Crystal record: LiAg3In2Cl6 (C2)

LiAg3In2Cl6 was modelled from Li2TlCl3 (Immm; itself a constructed crystal) by replacing Tl by In, then replacing 75% of the Li by Ag in an ordered pattern.

The geometry is from r2SCAN (our DFT code, 500 eV cutoff) under symmetry constraints. Single-point runs followed with the hybrid HSE06 (our DFT code). Values from PBEsol (our DFT code) follow a separate relaxation.

Computing times, on virtual CPUs of a shared AMD EPYC server
Method | k-points | One run
r2SCAN (our DFT code) | 4×4×4 | 87 s on 1 CPU
PBEsol (our DFT code) | 4×4×4 | 49 s on 1 CPU
HSEsol (VASP) | 2×2×2 | not given
HSE06 (our DFT code) | 2×2×2 | 48 s on 1 CPU
HSE06+BSE (VASP) | 4×4×4 | not given
One run is the wall time to compute the 12-atom cell from scratch, at fixed geometry with those k-points, plus any analysis of its bands, orbitals and charges, which differs between methods. The time of a method with +BSE in its name includes its semilocal bands and screening, but not the run whose gap it borrows.

A machine-learned potential finds that this structure, once disturbed, distorts and gains at least 18 meV per atom.

Property | Method and value
Band gap (eV) | r2SCAN gives 2.71, HSE06 gives 3.45, PBEsol gives 2.14
Formation energy (eV/atom) | r2SCAN gives −0.954, PBEsol gives −0.770
Volume per atom (Å³) | r2SCAN gives 24.91, PBEsol gives 23.65
Harmonic-mean electron mass (m_e) | r2SCAN gives 0.737
Harmonic-mean hole mass (m_e) | r2SCAN gives 1.23, PBEsol gives 1.08
Mean electronic permittivity | r2SCAN gives 4.27, PBEsol gives 4.95

In r2SCAN the gap is nearly direct in this ordered cell; the valence edge is mainly Cl p and Ag d. Excitons were added by the Bethe-Salpeter equation (HSE06+BSE, in VASP), on r2SCAN bands moved rigidly to the gap of HSE06. A supercell's folded zone can make an indirect gap and its exciton count as direct. In tests, such excitons' binding energies lay 10 to 90% above those of published calculations. The ions are held still. In a polar crystal their screening weakens the real binding, at times severalfold if it is well under 1 eV. The equation's k-mesh and limited bands can put its refractive index 5% off, or 10% near the absorption edge. HSE06's gap is often 1 to 3 eV too narrow in a wide-gap crystal, and about 1 eV in a thin film, which puts the excitons too low by as much, and an index up to 15% too high. In HSE06+BSE, the lowest direct exciton's binding energy is 0.59 eV and the mean refractive index at 589 nm is 2.30. The binding energy counts from the smallest direct gap, and that exciton is dark or weak.

At 0 K, r2SCAN finds it unstable, with imaginary vibration at the zone centre (down to 43i cm⁻¹).

The crystal is monoclinic (C2). Its primitive cell in POSCAR format:
LiAg3In2Cl6
1.0
4.0008 5.4375 0
-4.0319 5.462 0
-2.0004 -2.7188 6.8297
Ag Li Cl In
3 1 6 2
Direct
0.8126 0.5 0.6251
0.3211 0 0.6422
0.1873 0.5 0.3746
0.6899 0 0.3798
0.9993 0.5 0.9987
0.5104 0 0.0209
0.9274 0.2414 0.3704
0.443 0.7586 0.3704
0.5608 0.2346 0.6016
0.0408 0.7654 0.6016
0.0016 0 0.0032
0.5058 0.5 0.0115